Crystal record: CaMnPBr (P4/mmm)

CaMnPBr was derived from CaTiAsI (Pmm2; itself a randomly generated crystal) by replacing I by Br, then replacing Ti by Mn, then replacing As by P.

How was it computed?
The geometry is from PBEsol (420 eV cutoff) under symmetry constraints. Values from the machine-learned potential MACE-MPA-0 follow a separate relaxation.

Computing times, on virtual CPUs of a shared Intel Xeon (Granite Rapids) server
Method | k-points | One run
PBEsol | 7×8×8 | 82 s on 1 CPU
MACE-MPA-0 | n/a | under 1 s on 1 CPU
One run is the wall time to compute the 4-atom cell from scratch, at fixed geometry with those k-points, plus any analysis of its bands, orbitals and charges, which differs between methods.

A machine-learned potential finds that this structure, once disturbed, distorts and gains at least 72 meV per atom. The density of states is a broadened average over interpolated bands, and can be 20% or more from the value at the Fermi level itself. The formation energy's elemental references include the Br2 molecule, antiferromagnetic fcc Mn and orthorhombic P. The Fermi velocity is from interpolated bands, which at times puts it 10 to 20% too low. Bulk CaMnPBr was computed with parallel spins. At its relaxed geometry under PBEsol, the lower of two antiparallel starts ends about 105 meV per magnetic atom lower, so the moment, gap and stability given are not the ground state's.

Where are the atoms?
The crystal is tetragonal (P4/mmm). Its primitive cell in POSCAR format:
CaMnPBr
1.0
5.299 0 0
0 4.0852 0
0 0 4.0852
Ca Mn P Br
1 1 1 1
Direct
0.5 0.5 0.9409
0 0 0.441
0.5 0 0.4409
0 0.5 0.941

What does the calculation predict?
Property | PBEsol | MACE-MPA-0
Formation energy (eV/atom) | −0.630 | −0.713
Spin moment per atom (μB) | 1.21 | n/a
Volume per atom (Å³) | 22.11 | 23.42
Bulk modulus (GPa) | n/a | 47
Density of states at E_F (states/eV per atom) | 0.23 | n/a
Mean Fermi velocity (10⁵ m/s) | 3.3 | n/a

It has no band gap in PBEsol, and the states at the Fermi level are mainly Mn d and P p.

What is known of its stability?
At 0 K, MACE-MPA-0 finds it unstable, with imaginary vibration in a supercell of 32 atoms (down to 49i cm⁻¹).